Relaxed crystal structures

Bi3ScS6 (R-3), relaxed in HSE06+D3:
{"group": "R-3", "cell": {"a": 11.632, "c": 12.854}, "sites": [["Bi", "18f", 0.0565, 0.2656, 0.1975], ["Sc", "3a", 0, 0, 0], ["Sc", "3b", 0, 0, 0.5], ["S", "18f", 0.03, 0.1984, 0.395], ["S", "18f", 0.0332, 0.1906, 0.8827]]}
